Relaxed structures from a DFT study of the aqueous equilibrium [Ce(C2H4NO2)(H2O)7]²⁺ + C2H4NO2⁻ ⇌ [Ce(C2H4NO2)2(H2O)5]⁺ + 2 H2O; ligand, in any protonation state: glycinate

They can include metastable forms and fragments. Learned potentials proposed many of the starting structures.

A dissolved species (4 C, 1 Ce, 14 H, 2 N and 7 O atoms, charge +1, doublet), relaxed in B3LYP-D4 in a continuum of water:
28
pbc="F F F"
Ce -0.999 -0.835 1.31
N 0.405 -2.262 -0.415
C 0.693 -3.612 0.084
C 0.784 -3.66 1.612
O 1.324 -4.645 2.149
O 0.256 -2.684 2.253
H 1.272 -1.73 -0.523
H -0.019 -2.307 -1.344
H 1.611 -4.045 -0.344
H -0.139 -4.279 -0.195
N 0.417 3.668 -2.265
C -0.26 2.346 -2.225
C -0.269 1.762 -0.818
O 0.259 2.418 0.113
O -0.822 0.631 -0.704
H -0.045 4.348 -1.644
H 1.398 3.6 -1.96
H 0.265 1.666 -2.908
H -1.291 2.473 -2.581
O 1.453 0.236 1.514
O -2.891 -1.834 0.828
O -1.351 1.6 2.26
H 0.411 4.058 -3.217
H 1.755 0.381 2.424
H 1.269 1.13 1.155
H -3.729 -2.271 0.64
H -1.006 1.763 3.151
H -0.749 2.084 1.649

A dissolved species (4 C, 1 Ce, 14 H, 2 N and 7 O atoms, charge +1, doublet), relaxed in B3LYP-D4 in a continuum of water:
28
pbc="F F F"
Ce -0.873 1.303 1.175
N 1.92 0.891 -1.45
C 0.976 0.453 -2.504
C -0.464 0.904 -2.248
O -0.685 1.627 -1.219
O -1.32 0.539 -3.07
H 1.641 0.487 -0.485
H 2.874 0.583 -1.67
H 1 -0.644 -2.553
H 1.307 0.846 -3.475
N -0.247 -2.21 -0.233
C -1.063 -2.919 0.779
C -2.079 -2.01 1.473
O -2.097 -0.779 1.141
O -2.824 -2.54 2.314
H 0.412 -2.856 -0.682
H -0.835 -1.812 -0.975
H -0.385 -3.338 1.536
H -1.596 -3.752 0.298
O 1.027 -0.118 0.852
O -2.124 2.597 2.488
O 1.102 2.867 1.808
H 1.941 1.915 -1.37
H 0.317 -1.401 0.209
H 1.699 -0.333 1.514
H -2.504 3.127 3.197
H 1.927 2.748 1.311
H 0.954 3.825 1.84

A dissolved species (4 C, 1 Ce, 18 H, 2 N and 9 O atoms, charge +1, doublet), relaxed in B3LYP-D4 in a continuum of water:
34
pbc="F F F"
Ce -0.612 1.654 1.029
N 2.217 -0.932 -1.219
C 2.668 0.449 -1.555
C 2.459 1.329 -0.315
O 3.252 1.192 0.643
O 1.437 2.082 -0.314
H 2.807 -1.354 -0.49
H 2.262 -1.547 -2.042
H 2.063 0.802 -2.397
H 3.728 0.406 -1.836
N -0.47 -3.476 -0.399
C -1.315 -2.654 -1.247
C -1.344 -1.147 -0.983
O -0.413 -0.617 -0.298
O -2.304 -0.489 -1.476
H 0.514 -3.23 -0.508
H -0.7 -3.333 0.585
H -1.012 -2.776 -2.302
H -2.358 -3.006 -1.191
O -1.502 2.112 -1.4
O -1.082 -0.339 2.693
O 1.429 1.645 2.663
O -3.132 0.946 0.806
O -1.247 3.651 1.658
H 2.22 1.503 2.086
H -1.66 4.508 1.816
H -3.424 0.369 1.53
H -0.768 2.277 -2.011
H -0.992 -1.158 2.179
H 1.223 -0.931 -0.868
H -0.468 -0.439 3.437
H -1.822 1.196 -1.609
H 1.453 0.935 3.323
H -3.107 0.371 0.011

A dissolved species (4 C, 1 Ce, 16 H, 2 N and 8 O atoms, charge +1, doublet), relaxed in B3LYP-D4 in a continuum of water:
31
pbc="F F F"
Ce 0.247 0.575 -0.315
N 1.834 -1.506 0.178
C 1.233 -2.396 1.176
C 0.399 -1.624 2.2
O 0.075 -0.423 1.891
O 0.055 -2.197 3.251
H 2.712 -1.119 0.531
H 2.071 -2.026 -0.668
H 0.54 -3.086 0.667
H 1.971 -3.015 1.71
N -2.369 0.557 0.17
C -2.888 -0.814 0.16
C -2.141 -1.699 -0.841
O -1.009 -1.266 -1.26
O -2.642 -2.79 -1.17
H -2.601 1.022 1.049
H -2.809 1.109 -0.57
H -3.968 -0.871 -0.048
H -2.724 -1.264 1.152
O 1.442 0.169 -2.602
O -0.305 2.614 1.237
O -0.434 2.567 -1.873
O 2.609 1.695 -0.065
H 2.412 0.16 -2.588
H 1.187 -0.662 -3.034
H -0.399 2.36 2.169
H 0.378 3.303 1.231
H -0.649 3.41 -1.443
H 0.173 2.792 -2.595
H 2.715 2.531 -0.547
H 2.883 1.893 0.846

A dissolved species (4 C, 1 Ce, 20 H, 2 N and 10 O atoms, charge +1, doublet), relaxed in B3LYP-D4 in a continuum of water:
37
pbc="F F F"
Ce 0.325 -0.089 0.371
N -3.506 0.459 -1.348
C -3.079 -0.262 -2.552
C -1.691 -0.869 -2.37
O -1.352 -1.203 -1.19
O -0.945 -0.997 -3.373
H -4.365 0.978 -1.54
H -3.724 -0.197 -0.596
H -3.763 -1.086 -2.834
H -3.047 0.436 -3.4
N 2.991 -0.233 0.507
C 3.584 0.933 1.166
C 2.736 2.192 0.972
O 1.535 2.023 0.567
O 3.24 3.3 1.243
H 3.318 -1.096 0.943
H 3.285 -0.277 -0.47
H 3.624 0.75 2.252
H 4.614 1.143 0.837
O -1.196 1.703 -0.7
O 1.321 -0.204 -2.037
O 1.134 -2.586 0.16
O -1.57 -1.631 1.459
O 1.117 -0.757 2.779
O -0.937 1.228 2.316
H -2.132 1.35 -0.879
H -1.297 2.541 -0.227
H 0.611 -0.521 -2.651
H 1.624 0.643 -2.398
H 1.616 -2.757 -0.665
H 0.376 -3.192 0.133
H -2.101 -1.676 0.643
H -2.126 -1.176 2.11
H 0.388 -0.879 3.407
H 1.646 -1.567 2.842
H -1.803 1.534 2.004
H -0.448 2.042 2.517

A dissolved species (4 C, 1 Ce, 18 H, 2 N and 9 O atoms, charge +1, doublet), relaxed in B3LYP-D4 in a continuum of water:
34
pbc="F F F"
Ce -0.059 -0.113 0.006
N 2.195 -0.682 -1.319
C 3.304 -0.973 -0.405
C 3.225 -0.14 0.877
O 2.097 0.394 1.152
O 4.243 -0.051 1.593
H 2.396 0.161 -1.862
H 2.084 -1.438 -1.996
H 4.296 -0.831 -0.863
H 3.24 -2.029 -0.095
N -2.166 1.5 -0.434
C -3.313 1.156 0.412
C -3.365 -0.34 0.734
O -2.299 -1.015 0.527
O -4.421 -0.812 1.203
H -2.39 1.333 -1.417
H -1.957 2.496 -0.354
H -3.217 1.679 1.376
H -4.281 1.459 -0.021
O 0.312 -1.816 1.969
O -0.608 -0.048 -2.574
O -0.474 1.234 2.217
O -0.221 -2.555 -0.968
O 0.853 2.197 -0.875
H -1.004 2.046 2.223
H -0.283 -0.821 -3.062
H 0.832 -1.431 2.692
H 0.497 -3.151 -0.704
H 1.582 2.491 -0.305
H 0.396 1.493 2.562
H -1.029 -2.969 -0.625
H -0.51 -2.124 2.381
H -0.25 0.719 -3.048
H 0.293 2.979 -0.998

A dissolved species (4 C, 1 Ce, 18 H, 2 N and 9 O atoms, charge +1, doublet), relaxed in B3LYP-D4 in a continuum of water:
34
pbc="F F F"
Ce -0.761 0.285 0.274
N 0.829 -1.667 -2.775
C 2.053 -1.981 -2.006
C 1.801 -2.041 -0.498
O 0.627 -1.776 -0.087
O 2.77 -2.343 0.225
H 0.417 -0.692 -2.478
H 0.104 -2.378 -2.625
H 2.468 -2.941 -2.343
H 2.797 -1.197 -2.208
N 1.721 1.033 0.901
C 1.735 2.189 1.803
C 0.531 3.11 1.584
O -0.466 2.618 0.949
O 0.567 4.263 2.057
H 2.285 0.274 1.285
H 2.147 1.279 0.005
H 1.664 1.831 2.842
H 2.658 2.787 1.731
O -0.071 -0.988 2.536
O -0.072 0.631 -1.913
O -2.435 -1.728 -0.173
O -2.866 1.358 -0.892
O -2.657 0.59 2.099
H 1.031 -1.645 -3.78
H 0.381 -1.708 2.059
H -0.793 -1.415 3.023
H -0.555 1.17 -2.556
H -3.243 -1.489 -0.656
H -2.048 -2.462 -0.676
H -3.468 1.844 -0.306
H -2.654 1.98 -1.607
H -3.266 -0.158 2.211
H -3.23 1.367 1.997

A dissolved species (4 C, 1 Ce, 18 H, 2 N and 9 O atoms, charge +1, doublet), relaxed in B3LYP-D4 in a continuum of water:
34
pbc="F F F"
Ce -0.511 -0.596 -0.389
N 3.422 0.459 0.771
C 2.951 1.853 0.823
C 1.589 1.984 0.141
O 0.65 1.257 0.612
O 1.441 2.756 -0.835
H 4.149 0.314 1.473
H 3.864 0.278 -0.134
H 2.812 2.135 1.879
H 3.661 2.562 0.369
N -2.578 0.823 0.498
C -2.688 0.759 1.959
C -2.191 -0.578 2.512
O -1.457 -1.285 1.734
O -2.49 -0.895 3.678
H -3.405 0.41 0.062
H -2.543 1.794 0.183
H -2.043 1.536 2.4
H -3.711 0.941 2.327
O 1.357 -0.825 -2.206
O -2.451 -1.181 -2.024
O -0.538 -3.199 -0.836
O -0.696 1.456 -2.005
O 1.592 -1.572 0.746
H 1.762 -1.697 -2.336
H 1.157 -0.496 -3.096
H -2.262 -1.894 -2.654
H -2.781 -0.445 -2.565
H 0.134 -3.663 -0.311
H -1.374 -3.642 -0.62
H 0.031 2.058 -1.702
H -0.513 1.269 -2.939
H 2.259 -0.812 0.836
H 1.402 -1.862 1.651

A dissolved species (4 C, 1 Ce, 18 H, 2 N and 9 O atoms, charge +1, doublet), relaxed in B3LYP-D4 in a continuum of water:
34
pbc="F F F"
Ce 0.368 1.043 -1.636
N 0.138 -2.222 2.661
C 1.224 -1.362 2.137
C 1.259 -1.391 0.609
O 0.847 -2.424 0.03
O 1.714 -0.357 0.036
H 0.126 -3.125 2.169
H 0.261 -2.411 3.662
H 2.192 -1.727 2.512
H 1.07 -0.339 2.499
N -2.259 -0.85 2.377
C -1.994 0.573 2.145
C -1.34 0.821 0.796
O -1.493 -0.022 -0.135
O -0.651 1.871 0.632
H -2.802 -0.962 3.236
H -2.835 -1.226 1.62
H -1.33 0.959 2.931
H -2.912 1.192 2.165
O -1.607 0.661 -3.34
O 2.317 2.52 -0.722
O -0.144 3.07 -2.511
O 2.21 0.73 -3.451
O 0.293 -1.494 -2.459
H -2.2 -0.087 -3.169
H 2.706 2.165 0.094
H 2.591 -0.162 -3.482
H 0.308 3.88 -2.234
H 0.486 -1.977 -1.613
H -0.579 -1.806 -2.746
H -2.188 1.434 -3.418
H 2.971 1.331 -3.412
H -0.833 -1.742 2.53
H 2.087 3.44 -0.515

A dissolved species (4 C, 1 Ce, 18 H, 2 N and 9 O atoms, charge +1, doublet), relaxed in B3LYP-D4 in a continuum of water:
34
pbc="F F F"
Ce -0.703 -0.385 -1.429
N 1.49 2.891 -0.716
C 1.318 2.546 0.713
C 1.36 1.039 0.954
O 1.323 0.276 -0.054
O 1.402 0.652 2.147
H 2.412 2.596 -1.056
H 0.724 2.423 -1.382
H 0.337 2.918 1.043
H 2.091 3.043 1.314
N 0.498 -1.976 2.195
C -0.851 -1.833 2.799
C -1.788 -1.119 1.82
O -1.7 -1.483 0.609
O -2.567 -0.242 2.255
H 1.086 -2.615 2.743
H 0.451 -2.335 1.221
H -1.255 -2.834 3.006
H -0.757 -1.279 3.74
O -2.371 -0.964 -2.775
O -0.227 1.762 -2.309
O -2.117 1.354 0.005
O 0.621 -2.664 -0.739
O 1.138 -0.844 -3.246
H 0.173 -3.487 -0.991
H -3.102 -1.21 -3.352
H -0.967 2.356 -2.501
H -2.864 1.764 -0.457
H 1.919 -1.346 -2.965
H 1.438 3.908 -0.843
H 0.971 -1.033 2.162
H 1.487 -0.024 -3.631
H -2.499 0.901 0.791
H 1.528 -2.76 -1.073

A dissolved species (4 C, 1 Ce, 22 H, 2 N and 11 O atoms, charge +1, doublet), relaxed in B3LYP-D4 in a continuum of water:
40
pbc="F F F"
Ce -0.438 0.34 0.151
N 2.408 -0.121 3.182
C 1.241 -0.162 4.093
C 0.059 0.613 3.515
O 0.264 1.256 2.439
O -1.037 0.54 4.11
H 2.779 0.832 3.097
H 2.131 -0.458 2.178
H 0.946 -1.21 4.232
H 1.516 0.253 5.073
N 0.231 -1.514 -5.572
C 0.837 -1.202 -4.29
C -0.093 -0.791 -3.146
O 0.462 -0.54 -2.032
O -1.339 -0.716 -3.341
H -0.313 -0.72 -5.912
H -0.425 -2.29 -5.477
H 1.418 -2.067 -3.929
H 1.566 -0.382 -4.41
O -1.98 1.401 -1.697
O -2.075 -1.495 -0.786
O -1.111 2.887 0.714
O 1.526 -0.864 0.812
O -0.615 -2.005 1.809
O -2.565 0.372 1.728
O 1.352 1.995 -0.791
H 3.167 -0.713 3.537
H -1.88 0.745 -2.428
H -1.668 2.246 -2.055
H -3.001 -1.36 -0.529
H -2.035 -1.322 -1.755
H -0.608 3.553 0.22
H -0.696 2.848 1.595
H 2.125 -1.244 0.155
H 0.326 -1.905 1.511
H -1.027 -2.59 1.155
H -2.204 0.498 2.637
H -3.096 1.165 1.558
H 1.753 2.583 -0.132
H 2.097 1.543 -1.217

A dissolved species with 12 outer waters (4 C, 1 Ce, 42 H, 2 N and 21 O atoms, charge +1, doublet), relaxed in B3LYP-D4 in a continuum of water:
70
pbc="F F F"
Ce -0.446 -0.838 0.67
N 1.868 -1.372 -0.612
C 2.819 -1.958 0.334
C 2.67 -1.329 1.718
O 1.792 -0.41 1.837
O 3.383 -1.743 2.659
H 2.219 -0.475 -0.953
H 1.764 -1.971 -1.431
H 3.873 -1.858 0.023
H 2.616 -3.035 0.435
N -2.68 0.638 0.476
C -3.821 -0.002 1.132
C -3.76 -1.527 1.029
O -2.623 -2.038 0.742
O -4.793 -2.188 1.258
H -2.866 0.746 -0.522
H -2.545 1.582 0.839
H -3.796 0.237 2.207
H -4.795 0.344 0.749
O -0.316 -2.322 2.866
O -0.937 -0.711 -1.92
O -0.875 0.608 2.803
O -0.384 -3.395 -0.143
O 0.124 1.499 -0.147
H -0.761 1.567 2.6
H -0.89 -1.619 -2.313
H 0.279 -2.019 3.602
H 0.15 -3.94 0.486
H 0.975 1.641 -0.622
H -0.214 0.403 3.481
H -1.312 -3.586 0.079
H -1.177 -2.507 3.271
H -0.202 -0.227 -2.371
H 0.089 2.156 0.589
O 2.452 2.118 -1.507
H 2.847 2.179 -0.605
H 2.079 3 -1.742
O -0.454 -3.231 -2.902
H -0.29 -3.475 -1.966
H 0.42 -2.95 -3.261
O -0.509 3.163 1.888
H -1.258 3.623 1.424
H 0.028 3.852 2.307
O 1.546 -1.681 4.732
H 1.479 -0.799 5.129
H 2.296 -1.618 4.091
O 3.193 1.963 1.144
H 2.859 2.715 1.656
H 2.635 1.203 1.421
O -1.447 2.967 -1.843
H -0.924 2.362 -1.264
H -2.018 2.356 -2.364
O 0.864 -4.646 1.944
H 0.505 -3.856 2.411
H 1.827 -4.556 2.001
O -2.546 4.133 0.388
H -2.612 5.093 0.278
H -2.238 3.788 -0.488
O 1.149 0.453 -3.271
H 1.686 1.014 -2.664
H 0.907 1.027 -4.013
O -2.926 0.898 -2.963
H -2.993 0.789 -3.924
H -2.263 0.227 -2.669
O 1.856 -2.13 -3.996
H 2.719 -2.368 -3.624
H 1.715 -1.189 -3.739
O 0.971 4.242 -2.471
H 0.947 5.113 -2.047
H 0.069 3.869 -2.342

A dissolved species with 12 outer waters (4 C, 1 Ce, 42 H, 2 N and 21 O atoms, charge +1, doublet), relaxed in B3LYP-D4 in a continuum of water:
70
pbc="F F F"
Ce -0.529 0.097 -0.652
N 1.71 -0.228 -2.143
C 2.822 -0.783 -1.37
C 2.848 -0.23 0.05
O 1.762 0.283 0.492
O 3.903 -0.313 0.713
H 1.965 0.696 -2.496
H 1.526 -0.807 -2.962
H 3.808 -0.613 -1.832
H 2.69 -1.873 -1.279
N -2.624 1.8 -0.933
C -3.752 1.404 -0.085
C -3.781 -0.105 0.14
O -2.857 -0.785 -0.421
O -4.668 -0.601 0.867
H -2.879 1.733 -1.92
H -2.383 2.777 -0.765
H -3.652 1.878 0.902
H -4.733 1.709 -0.489
O -0.56 -1.575 1.42
O -1.293 0.127 -3.12
O -0.98 1.419 1.534
O -0.383 -2.385 -1.601
O 0.25 2.506 -1.363
H -0.755 2.369 1.424
H -0.857 -0.538 -3.698
H -0.131 -1.146 2.192
H 0.239 -2.874 -1.011
H 1.226 2.626 -1.486
H -0.382 1.088 2.24
H -1.259 -2.837 -1.477
H -1.456 -1.871 1.732
H -1.169 1.011 -3.541
H 0.027 3.131 -0.636
O -0.857 2.742 -3.854
H -1.67 3.269 -3.847
H -0.489 2.818 -2.94
O 2.789 0.728 4.947
H 3.166 -0.033 5.412
H 3.442 0.947 4.237
O 4.327 1.391 2.786
H 5.285 1.517 2.852
H 4.19 0.72 2.063
O -2.921 -4.981 1.116
H -2.114 -5.479 1.325
H -3.646 -5.616 1.23
O 0.888 0.085 3.059
H 1.432 0.171 2.243
H 1.497 0.267 3.813
O -2.881 -3.362 -1.195
H -3.037 -2.461 -0.818
H -2.899 -3.968 -0.425
O -3.001 -2.426 2.297
H -3.668 -1.903 1.8
H -3.051 -3.333 1.926
O 2.482 2.86 1.262
H 3.199 2.646 1.896
H 2.108 1.973 1.057
O 1.132 -3.47 0.425
H 0.533 -2.866 0.929
H 0.869 -4.365 0.685
O -0.013 3.94 0.986
H 0.923 3.784 1.251
H -0.241 4.839 1.263
O -0.001 -2.047 -4.268
H -0.105 -2.361 -3.337
H -0.525 -2.655 -4.81
O 2.954 2.856 -1.465
H 3.228 3.706 -1.84
H 2.983 2.98 -0.488
